Relaxed structures from a DFT study of W at the (11-22)[1-100] symmetric tilt grain boundary in hcp Ru

They can include metastable forms and reference structures, such as a clean host or a free molecule. Learned potentials proposed many of the starting structures, and made any amorphous part.

A periodic cell (Ru175W), relaxed in r2SCAN with the first 24 atoms held:
176
Lattice="9.3673 5.0477 0 0 10.0955 0 0 0 25.3809" pbc="T T T"
Ru 0.763 2.331 0
Ru 1.579 4.855 0
Ru 6.263 4.855 0
Ru 0.763 7.378 0
Ru 5.446 7.378 0
Ru 1.579 9.902 0
Ru 6.263 9.902 0
Ru 5.446 12.426 0
Ru 3.11 3.063 1.249
Ru 3.916 5.587 1.249
Ru 8.599 5.587 1.249
Ru 3.11 8.111 1.249
Ru 7.793 8.111 1.249
Ru 3.916 10.635 1.249
Ru 8.599 10.635 1.249
Ru 7.793 13.159 1.249
Ru 3.11 3.063 24.132
Ru 3.916 5.587 24.132
Ru 8.599 5.587 24.132
Ru 3.11 8.111 24.132
Ru 7.793 8.111 24.132
Ru 3.916 10.635 24.132
Ru 8.599 10.635 24.132
Ru 7.793 13.159 24.132
Ru 1.579 1.249 2.322
Ru 0.761 3.771 2.324
Ru 5.446 3.771 2.324
Ru 1.579 6.295 2.319
Ru 6.262 6.296 2.321
Ru 0.762 8.819 2.325
Ru 5.445 8.819 2.324
Ru 6.263 11.344 2.322
Ru 3.118 4.495 3.505
Ru 7.8 4.496 3.505
Ru 3.905 7.019 3.503
Ru 8.589 7.019 3.503
Ru 3.118 9.544 3.505
Ru 7.802 9.544 3.505
Ru 3.906 12.067 3.504
Ru 8.59 12.067 3.503
Ru 1.56 2.691 4.62
Ru 0.781 5.217 4.62
Ru 5.464 5.216 4.622
Ru 1.561 7.74 4.624
Ru 6.244 7.739 4.622
Ru 0.78 10.263 4.62
Ru 5.464 10.264 4.622
Ru 6.243 12.786 4.622
Ru 3.903 3.429 5.783
Ru 3.121 5.954 5.786
Ru 7.805 5.954 5.784
Ru 3.905 8.474 5.78
Ru 8.588 8.48 5.781
Ru 3.12 11 5.783
Ru 7.803 11.003 5.782
Ru 8.587 13.524 5.78
Ru 0.778 1.618 6.903
Ru 1.564 4.142 6.899
Ru 6.244 4.138 6.902
Ru 0.778 6.661 6.905
Ru 5.463 6.665 6.902
Ru 1.559 9.18 6.899
Ru 6.244 9.187 6.902
Ru 5.462 11.711 6.906
Ru 3.12 2.354 8.07
Ru 3.903 4.878 8.061
Ru 8.584 4.878 8.065
Ru 3.123 7.402 8.067
Ru 7.803 7.402 8.062
Ru 3.902 9.926 8.069
Ru 8.58 9.928 8.066
Ru 7.808 12.449 8.066
Ru 0.773 3.07 9.185
Ru 5.455 3.072 9.185
Ru 1.567 5.587 9.187
Ru 6.241 5.597 9.178
Ru 0.777 8.117 9.178
Ru 5.463 8.123 9.183
Ru 1.575 10.635 9.168
Ru 6.252 10.644 9.185
Ru 3.113 3.798 10.37
Ru 3.923 6.331 10.368
Ru 8.574 6.318 10.357
Ru 3.105 8.844 10.371
Ru 7.792 8.844 10.372
Ru 3.921 11.361 10.36
Ru 8.604 11.376 10.355
Ru 7.783 13.89 10.365
Ru 0.752 4.53 11.438
Ru 5.455 4.509 11.445
Ru 1.586 7.034 11.441
Ru 6.257 7.03 11.445
Ru 0.762 9.545 11.425
Ru 5.452 9.553 11.446
Ru 6.257 12.077 11.443
W 1.554 1.974 11.467
Ru 3.944 2.722 12.711
Ru 3.104 5.237 12.691
Ru 7.795 5.238 12.69
Ru 3.928 7.751 12.699
Ru 8.608 7.762 12.689
Ru 3.125 10.274 12.702
Ru 7.793 10.287 12.688
Ru 8.604 12.806 12.7
Ru 0.774 4.506 13.938
Ru 5.466 4.512 13.942
Ru 1.579 7.033 13.942
Ru 6.264 7.03 13.946
Ru 0.781 9.562 13.929
Ru 5.461 9.552 13.943
Ru 6.275 12.08 13.945
Ru 1.596 1.993 13.962
Ru 3.122 3.805 15.023
Ru 3.929 6.326 15.02
Ru 8.613 6.321 15.016
Ru 3.111 8.846 15.022
Ru 7.795 8.847 15.024
Ru 3.93 11.371 15.016
Ru 8.614 11.369 15.017
Ru 7.798 13.894 15.02
Ru 0.776 3.081 16.209
Ru 5.468 3.076 16.199
Ru 1.571 5.599 16.2
Ru 6.255 5.599 16.202
Ru 0.781 8.123 16.194
Ru 5.466 8.122 16.2
Ru 1.571 10.641 16.209
Ru 6.254 10.644 16.202
Ru 3.127 2.356 17.316
Ru 3.91 4.878 17.319
Ru 8.594 4.88 17.317
Ru 3.128 7.403 17.317
Ru 7.811 7.404 17.316
Ru 3.911 9.927 17.319
Ru 8.594 9.927 17.318
Ru 7.812 12.451 17.315
Ru 0.783 1.62 18.479
Ru 1.568 4.143 18.482
Ru 6.25 4.141 18.478
Ru 0.784 6.666 18.477
Ru 5.466 6.666 18.479
Ru 1.565 9.191 18.475
Ru 6.25 9.19 18.479
Ru 5.468 11.714 18.477
Ru 3.909 3.43 19.599
Ru 3.126 5.955 19.6
Ru 7.809 5.954 19.599
Ru 3.908 8.478 19.599
Ru 8.592 8.478 19.6
Ru 3.126 11.002 19.599
Ru 7.809 11.002 19.599
Ru 8.592 13.525 19.599
Ru 1.565 2.692 20.762
Ru 0.783 5.216 20.76
Ru 5.467 5.217 20.76
Ru 1.565 7.739 20.762
Ru 6.248 7.739 20.761
Ru 0.784 10.264 20.759
Ru 5.467 10.265 20.76
Ru 6.249 12.788 20.761
Ru 3.121 4.497 21.877
Ru 7.805 4.498 21.876
Ru 3.91 7.021 21.878
Ru 8.593 7.02 21.877
Ru 3.121 9.544 21.876
Ru 7.804 9.545 21.877
Ru 3.909 12.068 21.877
Ru 8.593 12.069 21.877
Ru 1.581 1.25 23.058
Ru 0.763 3.773 23.057
Ru 5.447 3.773 23.057
Ru 1.581 6.298 23.058
Ru 6.265 6.298 23.058
Ru 0.763 8.821 23.057
Ru 5.447 8.821 23.057
Ru 6.264 11.346 23.058

A periodic cell (Ru175W), relaxed in r2SCAN with the first 24 atoms held:
176
Lattice="9.3673 5.0477 0 0 10.0955 0 0 0 25.3809" pbc="T T T"
Ru 0.763 2.331 0
Ru 1.579 4.855 0
Ru 6.263 4.855 0
Ru 0.763 7.378 0
Ru 5.446 7.378 0
Ru 1.579 9.902 0
Ru 6.263 9.902 0
Ru 5.446 12.426 0
Ru 3.11 3.063 1.249
Ru 3.916 5.587 1.249
Ru 8.599 5.587 1.249
Ru 3.11 8.111 1.249
Ru 7.793 8.111 1.249
Ru 3.916 10.635 1.249
Ru 8.599 10.635 1.249
Ru 7.793 13.159 1.249
Ru 3.11 3.063 24.132
Ru 3.916 5.587 24.132
Ru 8.599 5.587 24.132
Ru 3.11 8.111 24.132
Ru 7.793 8.111 24.132
Ru 3.916 10.635 24.132
Ru 8.599 10.635 24.132
Ru 7.793 13.159 24.132
Ru 1.579 1.25 2.322
Ru 0.762 3.772 2.324
Ru 5.446 3.771 2.324
Ru 1.58 6.297 2.322
Ru 6.263 6.297 2.322
Ru 0.761 8.82 2.324
Ru 5.446 8.82 2.325
Ru 6.263 11.344 2.322
Ru 3.119 4.497 3.503
Ru 7.803 4.495 3.505
Ru 3.907 7.019 3.506
Ru 8.592 7.018 3.503
Ru 3.118 9.542 3.503
Ru 7.802 9.543 3.505
Ru 3.906 12.066 3.502
Ru 8.59 12.065 3.503
Ru 1.563 2.693 4.622
Ru 0.78 5.218 4.62
Ru 5.465 5.216 4.625
Ru 1.561 7.738 4.621
Ru 6.247 7.736 4.621
Ru 0.784 10.265 4.625
Ru 5.465 10.263 4.623
Ru 6.245 12.787 4.623
Ru 3.911 3.432 5.775
Ru 3.12 5.948 5.783
Ru 7.807 5.954 5.779
Ru 3.904 8.469 5.777
Ru 8.589 8.475 5.779
Ru 3.124 11.002 5.781
Ru 7.807 11 5.784
Ru 8.59 13.523 5.781
Ru 0.78 1.617 6.907
Ru 1.555 4.148 6.905
Ru 6.249 4.143 6.897
Ru 0.785 6.665 6.907
Ru 5.464 6.663 6.906
Ru 1.564 9.186 6.906
Ru 6.246 9.187 6.908
Ru 5.464 11.713 6.909
Ru 3.121 2.351 8.06
Ru 3.904 4.865 8.072
Ru 8.582 4.875 8.061
Ru 3.127 7.398 8.066
Ru 7.811 7.403 8.065
Ru 3.915 9.916 8.058
Ru 8.597 9.921 8.064
Ru 7.806 12.447 8.066
Ru 0.785 3.072 9.189
Ru 5.471 3.076 9.185
Ru 1.566 5.599 9.179
Ru 6.25 5.605 9.184
Ru 0.777 8.122 9.187
Ru 5.463 8.121 9.187
Ru 1.554 10.644 9.187
Ru 6.253 10.636 9.178
Ru 3.102 3.804 10.374
Ru 3.935 6.317 10.368
Ru 8.61 6.321 10.364
Ru 3.108 8.828 10.363
Ru 7.792 8.842 10.368
W 3.919 11.366 10.373
Ru 8.607 11.368 10.367
Ru 7.794 13.893 10.366
Ru 1.554 1.977 11.444
Ru 0.765 4.509 11.442
Ru 5.457 4.504 11.445
Ru 1.572 7.025 11.449
Ru 6.257 7.019 11.443
Ru 0.776 9.553 11.444
Ru 5.47 9.547 11.452
Ru 6.279 12.091 11.455
Ru 3.93 2.724 12.714
Ru 3.11 5.243 12.695
Ru 7.794 5.238 12.697
Ru 3.928 7.768 12.687
Ru 8.602 7.763 12.704
Ru 3.105 10.28 12.7
Ru 7.793 10.29 12.698
Ru 8.614 12.81 12.697
Ru 1.583 1.985 13.943
Ru 0.771 4.508 13.941
Ru 5.458 4.513 13.944
Ru 1.575 7.032 13.943
Ru 6.264 7.034 13.94
Ru 0.765 9.557 13.946
Ru 5.449 9.559 13.949
Ru 6.256 12.081 13.949
Ru 3.106 3.802 15.022
Ru 3.926 6.321 15.023
Ru 8.606 6.323 15.021
Ru 3.107 8.839 15.022
Ru 7.791 8.845 15.019
Ru 3.921 11.372 15.024
Ru 8.609 11.369 15.022
Ru 7.791 13.893 15.02
Ru 0.778 3.075 16.198
Ru 5.463 3.078 16.202
Ru 1.567 5.598 16.199
Ru 6.252 5.601 16.201
Ru 0.777 8.123 16.201
Ru 5.463 8.123 16.199
Ru 1.568 10.646 16.203
Ru 6.252 10.646 16.202
Ru 3.123 2.356 17.318
Ru 3.905 4.881 17.319
Ru 8.589 4.88 17.319
Ru 3.123 7.405 17.314
Ru 7.807 7.404 17.317
Ru 3.906 9.927 17.32
Ru 8.589 9.928 17.318
Ru 7.808 12.452 17.317
Ru 0.78 1.619 18.478
Ru 1.563 4.142 18.478
Ru 6.247 4.142 18.478
Ru 0.781 6.666 18.478
Ru 5.464 6.667 18.479
Ru 1.563 9.19 18.478
Ru 6.247 9.19 18.48
Ru 5.464 11.714 18.478
Ru 3.906 3.43 19.6
Ru 3.123 5.954 19.6
Ru 7.807 5.954 19.599
Ru 3.906 8.477 19.599
Ru 8.59 8.478 19.6
Ru 3.123 11.002 19.6
Ru 7.807 11.002 19.599
Ru 8.59 13.525 19.6
Ru 1.563 2.692 20.761
Ru 0.781 5.216 20.76
Ru 5.465 5.216 20.76
Ru 1.562 7.74 20.761
Ru 6.246 7.74 20.761
Ru 0.782 10.264 20.76
Ru 5.465 10.264 20.76
Ru 6.246 12.787 20.761
Ru 3.12 4.497 21.877
Ru 7.803 4.497 21.876
Ru 3.908 7.02 21.878
Ru 8.592 7.02 21.878
Ru 3.12 9.545 21.876
Ru 7.803 9.545 21.876
Ru 3.908 12.068 21.878
Ru 8.592 12.068 21.877
Ru 1.58 1.25 23.059
Ru 0.763 3.773 23.057
Ru 5.446 3.773 23.057
Ru 1.58 6.298 23.058
Ru 6.263 6.298 23.058
Ru 0.763 8.821 23.057
Ru 5.446 8.82 23.057
Ru 6.264 11.346 23.058

A periodic cell (Ru175W), relaxed in r2SCAN with the first 24 atoms held:
176
Lattice="9.3673 5.0477 0 0 10.0955 0 0 0 25.3809" pbc="T T T"
Ru 0.763 2.331 0
Ru 1.579 4.855 0
Ru 6.263 4.855 0
Ru 0.763 7.378 0
Ru 5.446 7.378 0
Ru 1.579 9.902 0
Ru 6.263 9.902 0
Ru 5.446 12.426 0
Ru 3.11 3.063 1.249
Ru 3.916 5.587 1.249
Ru 8.599 5.587 1.249
Ru 3.11 8.111 1.249
Ru 7.793 8.111 1.249
Ru 3.916 10.635 1.249
Ru 8.599 10.635 1.249
Ru 7.793 13.159 1.249
Ru 3.11 3.063 24.132
Ru 3.916 5.587 24.132
Ru 8.599 5.587 24.132
Ru 3.11 8.111 24.132
Ru 7.793 8.111 24.132
Ru 3.916 10.635 24.132
Ru 8.599 10.635 24.132
Ru 7.793 13.159 24.132
Ru 1.58 1.248 2.319
Ru 0.762 3.772 2.322
Ru 5.445 3.771 2.325
Ru 1.579 6.297 2.32
Ru 6.263 6.296 2.321
Ru 0.762 8.82 2.328
Ru 5.446 8.819 2.324
Ru 6.262 11.344 2.321
Ru 3.117 4.499 3.506
Ru 7.801 4.495 3.504
Ru 3.909 7.021 3.502
Ru 8.591 7.018 3.504
Ru 3.119 9.543 3.505
Ru 7.803 9.544 3.506
Ru 3.905 12.068 3.506
Ru 8.589 12.067 3.506
Ru 1.56 2.693 4.62
Ru 0.776 5.221 4.614
Ru 5.465 5.217 4.62
Ru 1.563 7.736 4.622
Ru 6.245 7.739 4.622
Ru 0.784 10.258 4.618
Ru 5.466 10.264 4.621
Ru 6.244 12.789 4.618
Ru 3.906 3.431 5.782
Ru 3.131 5.963 5.786
Ru 7.806 5.955 5.786
Ru 3.902 8.48 5.783
Ru 8.588 8.479 5.785
Ru 3.123 11.004 5.786
Ru 7.803 11.007 5.778
Ru 8.589 13.526 5.782
Ru 0.772 1.611 6.899
Ru 1.568 4.144 6.896
Ru 6.245 4.142 6.905
Ru 0.781 6.656 6.913
Ru 5.457 6.664 6.906
Ru 1.561 9.187 6.905
Ru 6.247 9.188 6.902
Ru 5.471 11.713 6.902
Ru 3.142 2.356 8.07
Ru 3.899 4.877 8.07
Ru 8.588 4.879 8.068
Ru 3.128 7.408 8.062
Ru 7.799 7.395 8.058
Ru 3.91 9.925 8.069
Ru 8.579 9.928 8.066
Ru 7.808 12.461 8.069
W 0.777 3.073 9.19
Ru 5.46 3.076 9.189
Ru 1.574 5.612 9.191
Ru 6.25 5.597 9.188
Ru 0.769 8.125 9.186
Ru 5.465 8.123 9.189
Ru 1.577 10.634 9.178
Ru 6.25 10.648 9.185
Ru 3.117 3.79 10.371
Ru 3.926 6.319 10.368
Ru 8.598 6.318 10.368
Ru 3.111 8.841 10.376
Ru 7.782 8.855 10.383
Ru 3.919 11.372 10.367
Ru 8.608 11.368 10.369
Ru 7.792 13.884 10.371
Ru 1.577 7.038 11.445
Ru 6.261 7.031 11.45
Ru 0.768 9.565 11.44
Ru 5.445 9.556 11.446
Ru 6.259 12.076 11.445
Ru 1.576 1.979 11.46
Ru 0.757 4.521 11.455
Ru 5.462 4.508 11.452
Ru 3.929 2.711 12.695
Ru 3.109 5.239 12.697
Ru 7.791 5.234 12.7
Ru 3.923 7.759 12.696
Ru 8.61 7.76 12.695
Ru 3.112 10.278 12.697
Ru 7.791 10.288 12.693
Ru 8.609 12.81 12.696
Ru 5.454 4.506 13.946
Ru 1.576 7.028 13.944
Ru 6.261 7.031 13.945
Ru 0.774 9.553 13.943
Ru 5.453 9.554 13.946
Ru 6.262 12.076 13.945
Ru 1.58 1.981 13.957
Ru 0.773 4.504 13.954
Ru 3.11 3.796 15.018
Ru 3.924 6.321 15.021
Ru 8.61 6.319 15.019
Ru 3.106 8.842 15.021
Ru 7.791 8.844 15.018
Ru 3.925 11.368 15.023
Ru 8.61 11.37 15.024
Ru 7.792 13.89 15.018
Ru 0.78 3.073 16.198
Ru 5.464 3.073 16.201
Ru 1.569 5.598 16.204
Ru 6.251 5.596 16.201
Ru 0.779 8.121 16.201
Ru 5.463 8.121 16.2
Ru 1.567 10.642 16.204
Ru 6.252 10.643 16.201
Ru 3.125 2.353 17.318
Ru 3.906 4.877 17.318
Ru 8.59 4.877 17.318
Ru 3.125 7.402 17.318
Ru 7.809 7.401 17.317
Ru 3.907 9.925 17.318
Ru 8.589 9.923 17.318
Ru 7.808 12.45 17.318
Ru 0.781 1.616 18.48
Ru 1.564 4.14 18.479
Ru 6.248 4.14 18.479
Ru 0.781 6.664 18.479
Ru 5.465 6.664 18.478
Ru 1.564 9.187 18.48
Ru 6.248 9.187 18.479
Ru 5.465 11.712 18.478
Ru 3.907 3.428 19.6
Ru 3.124 5.952 19.6
Ru 7.807 5.952 19.599
Ru 3.907 8.476 19.6
Ru 8.591 8.476 19.6
Ru 3.124 11 19.599
Ru 7.807 11 19.599
Ru 8.591 13.523 19.6
Ru 1.563 2.691 20.762
Ru 0.782 5.215 20.76
Ru 5.465 5.215 20.76
Ru 1.563 7.738 20.761
Ru 6.247 7.738 20.761
Ru 0.782 10.262 20.76
Ru 5.466 10.262 20.76
Ru 6.247 12.786 20.761
Ru 3.12 4.496 21.876
Ru 7.803 4.496 21.876
Ru 3.909 7.019 21.878
Ru 8.592 7.019 21.878
Ru 3.12 9.544 21.877
Ru 7.803 9.544 21.876
Ru 3.909 12.067 21.878
Ru 8.592 12.067 21.878
Ru 1.58 1.25 23.058
Ru 0.763 3.772 23.057
Ru 5.446 3.772 23.057
Ru 1.58 6.297 23.059
Ru 6.264 6.298 23.058
Ru 0.763 8.82 23.057
Ru 5.446 8.82 23.057
Ru 6.264 11.345 23.058

A periodic cell (Ru175W), relaxed in r2SCAN with the first 24 atoms held:
176
Lattice="9.3673 5.0477 0 0 10.0955 0 0 0 25.3809" pbc="T T T"
Ru 0.763 2.331 0
Ru 1.579 4.855 0
Ru 6.263 4.855 0
Ru 0.763 7.378 0
Ru 5.446 7.378 0
Ru 1.579 9.902 0
Ru 6.263 9.902 0
Ru 5.446 12.426 0
Ru 3.11 3.063 1.249
Ru 3.916 5.587 1.249
Ru 8.599 5.587 1.249
Ru 3.11 8.111 1.249
Ru 7.793 8.111 1.249
Ru 3.916 10.635 1.249
Ru 8.599 10.635 1.249
Ru 7.793 13.159 1.249
Ru 3.11 3.063 24.132
Ru 3.916 5.587 24.132
Ru 8.599 5.587 24.132
Ru 3.11 8.111 24.132
Ru 7.793 8.111 24.132
Ru 3.916 10.635 24.132
Ru 8.599 10.635 24.132
Ru 7.793 13.159 24.132
Ru 1.579 1.249 2.322
Ru 0.762 3.771 2.324
Ru 5.446 3.771 2.325
Ru 1.579 6.297 2.321
Ru 6.263 6.296 2.322
Ru 0.762 8.819 2.324
Ru 5.446 8.819 2.325
Ru 6.263 11.344 2.321
Ru 3.118 4.495 3.505
Ru 7.802 4.496 3.505
Ru 3.907 7.018 3.502
Ru 8.59 7.019 3.503
Ru 3.119 9.544 3.505
Ru 7.802 9.544 3.505
Ru 3.907 12.067 3.504
Ru 8.591 12.066 3.503
Ru 1.562 2.692 4.622
Ru 0.783 5.217 4.624
Ru 5.466 5.216 4.623
Ru 1.562 7.74 4.622
Ru 6.244 7.739 4.622
Ru 0.781 10.265 4.623
Ru 5.466 10.265 4.623
Ru 6.246 12.787 4.622
Ru 3.905 3.429 5.78
Ru 3.123 5.955 5.782
Ru 7.806 5.954 5.782
Ru 3.907 8.478 5.783
Ru 8.59 8.477 5.781
Ru 3.122 11.001 5.782
Ru 7.806 11.001 5.782
Ru 8.588 13.524 5.781
Ru 0.782 1.618 6.907
Ru 1.565 4.142 6.906
Ru 6.246 4.139 6.906
Ru 0.78 6.666 6.905
Ru 5.465 6.664 6.908
Ru 1.562 9.187 6.902
Ru 6.248 9.186 6.903
Ru 5.464 11.712 6.906
Ru 3.125 2.354 8.063
Ru 3.906 4.877 8.062
Ru 8.587 4.877 8.062
Ru 3.123 7.398 8.065
Ru 7.809 7.403 8.062
Ru 3.903 9.918 8.061
Ru 8.589 9.924 8.062
Ru 7.809 12.449 8.065
Ru 0.78 3.076 9.188
Ru 5.464 3.074 9.19
Ru 1.562 5.604 9.186
Ru 6.251 5.603 9.179
Ru 0.784 8.125 9.182
Ru 5.461 8.124 9.185
Ru 1.567 10.645 9.183
Ru 6.25 10.646 9.182
Ru 3.107 3.79 10.374
Ru 3.924 6.313 10.368
Ru 8.602 6.323 10.36
Ru 3.108 8.84 10.368
Ru 7.793 8.849 10.364
Ru 3.927 11.36 10.352
Ru 8.618 11.367 10.36
Ru 7.789 13.892 10.363
Ru 1.556 1.977 11.439
Ru 0.777 4.508 11.444
Ru 5.473 4.514 11.432
Ru 1.572 7.035 11.439
Ru 6.263 7.044 11.441
Ru 0.762 9.555 11.44
Ru 5.455 9.555 11.442
Ru 6.26 12.076 11.437
W 3.934 2.701 12.692
Ru 7.793 5.242 12.692
Ru 3.109 5.263 12.691
Ru 3.933 7.768 12.693
Ru 8.607 7.765 12.693
Ru 3.096 10.271 12.692
Ru 7.794 10.289 12.692
Ru 8.605 12.808 12.692
Ru 1.558 1.98 13.942
Ru 0.776 4.509 13.938
Ru 5.472 4.514 13.949
Ru 1.574 7.037 13.942
Ru 6.265 7.046 13.941
Ru 0.762 9.555 13.941
Ru 5.455 9.556 13.94
Ru 6.263 12.078 13.945
Ru 3.107 3.79 15.01
Ru 3.924 6.313 15.014
Ru 8.602 6.322 15.023
Ru 3.108 8.84 15.016
Ru 7.793 8.848 15.02
Ru 3.928 11.359 15.03
Ru 8.618 11.367 15.022
Ru 7.789 13.891 15.021
Ru 0.779 3.076 16.195
Ru 5.463 3.074 16.193
Ru 1.563 5.605 16.195
Ru 6.251 5.603 16.202
Ru 0.783 8.125 16.2
Ru 5.46 8.124 16.198
Ru 1.567 10.646 16.198
Ru 6.25 10.646 16.199
Ru 3.124 2.355 17.318
Ru 3.908 4.879 17.319
Ru 8.588 4.878 17.319
Ru 3.122 7.399 17.316
Ru 7.809 7.404 17.319
Ru 3.904 9.92 17.32
Ru 8.59 9.926 17.319
Ru 7.808 12.45 17.316
Ru 0.782 1.619 18.475
Ru 1.565 4.144 18.476
Ru 6.246 4.141 18.476
Ru 0.78 6.667 18.478
Ru 5.465 6.665 18.474
Ru 1.562 9.189 18.48
Ru 6.248 9.188 18.479
Ru 5.463 11.713 18.477
Ru 3.906 3.429 19.6
Ru 3.124 5.954 19.599
Ru 7.807 5.953 19.599
Ru 3.907 8.478 19.597
Ru 8.591 8.477 19.599
Ru 3.123 11 19.6
Ru 7.806 11.001 19.599
Ru 8.589 13.524 19.599
Ru 1.563 2.692 20.76
Ru 0.782 5.216 20.758
Ru 5.465 5.215 20.759
Ru 1.563 7.74 20.76
Ru 6.246 7.739 20.761
Ru 0.781 10.264 20.76
Ru 5.465 10.264 20.759
Ru 6.247 12.787 20.76
Ru 3.119 4.496 21.876
Ru 7.803 4.497 21.876
Ru 3.909 7.018 21.878
Ru 8.592 7.02 21.877
Ru 3.12 9.544 21.876
Ru 7.803 9.545 21.876
Ru 3.908 12.068 21.877
Ru 8.592 12.067 21.877
Ru 1.58 1.25 23.058
Ru 0.762 3.772 23.057
Ru 5.446 3.772 23.056
Ru 1.58 6.298 23.058
Ru 6.263 6.298 23.058
Ru 0.763 8.821 23.057
Ru 5.446 8.82 23.057
Ru 6.263 11.346 23.058

A slab (Ru175W, net moment 0.1 μB), relaxed in r2SCAN with the first 24 atoms held:
176
Lattice="9.3673 5.0477 0 0 10.0955 0 0 0 36.82" pbc="T T F"
Ru 3.11 3.058 16.586
Ru 3.917 5.582 16.586
Ru 8.601 5.582 16.586
Ru 3.11 8.106 16.586
Ru 7.793 8.106 16.586
Ru 3.917 10.629 16.586
Ru 8.601 10.63 16.586
Ru 7.793 13.153 16.586
Ru 0.765 2.327 17.836
Ru 1.579 4.851 17.836
Ru 6.262 4.851 17.836
Ru 0.765 7.375 17.836
Ru 5.448 7.375 17.836
Ru 1.579 9.899 17.836
Ru 6.262 9.899 17.836
Ru 5.448 12.423 17.836
Ru 3.112 3.066 19.086
Ru 3.915 5.59 19.086
Ru 8.599 5.59 19.086
Ru 3.112 8.114 19.086
Ru 7.795 8.114 19.086
Ru 3.915 10.637 19.086
Ru 8.599 10.637 19.086
Ru 7.795 13.161 19.086
Ru 1.54 1.993 6.498
Ru 0.805 4.513 6.497
Ru 5.488 4.513 6.497
Ru 1.54 7.041 6.498
Ru 6.223 7.041 6.498
Ru 0.804 9.56 6.497
Ru 5.488 9.56 6.497
Ru 6.223 12.088 6.498
Ru 3.142 3.807 7.473
Ru 3.887 6.331 7.472
Ru 8.571 6.331 7.472
Ru 3.142 8.855 7.473
Ru 7.825 8.855 7.473
Ru 3.887 11.379 7.472
Ru 8.571 11.379 7.472
Ru 7.825 13.902 7.473
Ru 0.764 3.06 8.645
Ru 5.447 3.061 8.645
Ru 1.58 5.585 8.644
Ru 6.264 5.585 8.644
Ru 0.764 8.108 8.645
Ru 5.447 8.108 8.645
Ru 1.58 10.633 8.644
Ru 6.264 10.633 8.644
Ru 3.132 2.359 9.763
Ru 3.895 4.882 9.761
Ru 8.579 4.882 9.761
Ru 3.132 7.407 9.763
Ru 7.816 7.406 9.763
Ru 3.895 9.93 9.761
Ru 8.579 9.93 9.761
Ru 7.815 12.454 9.763
Ru 0.779 1.607 10.931
Ru 1.565 4.131 10.931
Ru 6.249 4.131 10.931
Ru 0.779 6.655 10.931
Ru 5.463 6.655 10.931
Ru 1.565 9.178 10.931
Ru 6.249 9.178 10.931
Ru 5.463 11.703 10.931
Ru 3.905 3.428 12.053
Ru 3.122 5.951 12.052
Ru 7.806 5.951 12.052
Ru 3.906 8.475 12.053
Ru 8.589 8.475 12.053
Ru 3.122 10.999 12.052
Ru 7.806 10.999 12.052
Ru 8.589 13.523 12.053
Ru 1.561 2.684 13.21
Ru 0.783 5.208 13.21
Ru 5.466 5.208 13.21
Ru 1.561 7.731 13.21
Ru 6.245 7.731 13.21
Ru 0.783 10.256 13.21
Ru 5.466 10.256 13.21
Ru 6.245 12.779 13.21
Ru 3.119 4.49 14.332
Ru 7.803 4.49 14.332
Ru 3.91 7.013 14.333
Ru 8.593 7.013 14.333
Ru 3.119 9.538 14.332
Ru 7.803 9.538 14.332
Ru 3.91 12.06 14.333
Ru 8.594 12.06 14.333
Ru 1.579 1.245 15.513
Ru 0.765 3.768 15.511
Ru 5.448 3.768 15.511
Ru 1.58 6.293 15.513
Ru 6.263 6.293 15.513
Ru 0.765 8.816 15.511
Ru 5.449 8.816 15.511
Ru 6.263 11.341 15.513
Ru 1.581 1.255 20.163
Ru 0.763 3.777 20.164
Ru 5.446 3.777 20.164
Ru 1.581 6.303 20.162
Ru 6.264 6.303 20.163
Ru 0.762 8.826 20.164
Ru 5.447 8.826 20.164
Ru 6.264 11.349 20.162
Ru 3.121 4.498 21.343
Ru 7.805 4.497 21.343
Ru 3.909 7.021 21.345
Ru 8.593 7.021 21.342
Ru 3.12 9.544 21.343
Ru 7.804 9.545 21.343
Ru 3.908 12.068 21.343
Ru 8.591 12.068 21.343
Ru 1.564 2.694 22.462
Ru 0.781 5.22 22.46
Ru 5.466 5.217 22.463
Ru 1.562 7.741 22.461
Ru 6.248 7.738 22.46
Ru 0.784 10.266 22.464
Ru 5.465 10.264 22.463
Ru 6.247 12.788 22.461
Ru 3.912 3.43 23.612
Ru 3.118 5.948 23.62
Ru 7.806 5.952 23.615
Ru 3.904 8.47 23.617
Ru 8.591 8.473 23.616
Ru 3.123 11.001 23.619
Ru 7.805 10.998 23.621
Ru 8.591 13.522 23.617
Ru 6.245 4.158 24.747
Ru 0.783 1.631 24.759
Ru 1.551 4.16 24.757
Ru 0.789 6.679 24.756
Ru 5.467 6.678 24.756
Ru 1.559 9.205 24.756
Ru 6.242 9.204 24.759
Ru 5.466 11.729 24.759
Ru 3.115 2.352 25.888
Ru 3.908 4.86 25.896
Ru 8.581 4.868 25.885
Ru 3.121 7.389 25.893
Ru 7.805 7.392 25.889
Ru 3.919 9.909 25.884
Ru 8.602 9.912 25.887
Ru 7.8 12.437 25.889
Ru 5.476 8.136 27.05
Ru 0.796 3.087 27.059
Ru 5.481 3.089 27.062
Ru 1.546 5.618 27.05
Ru 6.239 5.621 27.052
Ru 0.785 8.138 27.051
Ru 1.543 10.661 27.067
Ru 6.238 10.656 27.053
Ru 3.096 3.805 28.18
Ru 3.934 6.313 28.168
Ru 8.604 6.319 28.178
Ru 3.097 8.834 28.17
Ru 7.787 8.842 28.169
W 3.918 11.356 28.207
Ru 8.601 11.367 28.172
Ru 7.792 13.889 28.176
Ru 0.793 4.534 29.349
Ru 5.482 4.54 29.343
Ru 6.226 7.045 29.344
Ru 0.796 9.578 29.344
Ru 1.532 2.005 29.365
Ru 1.538 7.049 29.352
Ru 5.495 9.556 29.359
Ru 6.229 12.132 29.383
Ru 3.889 2.73 30.344
Ru 7.831 5.245 30.327
Ru 3.15 5.266 30.32
Ru 3.869 7.789 30.317
Ru 8.54 7.79 30.324
Ru 3.137 10.296 30.348
Ru 7.832 10.298 30.322
Ru 8.583 12.817 30.319
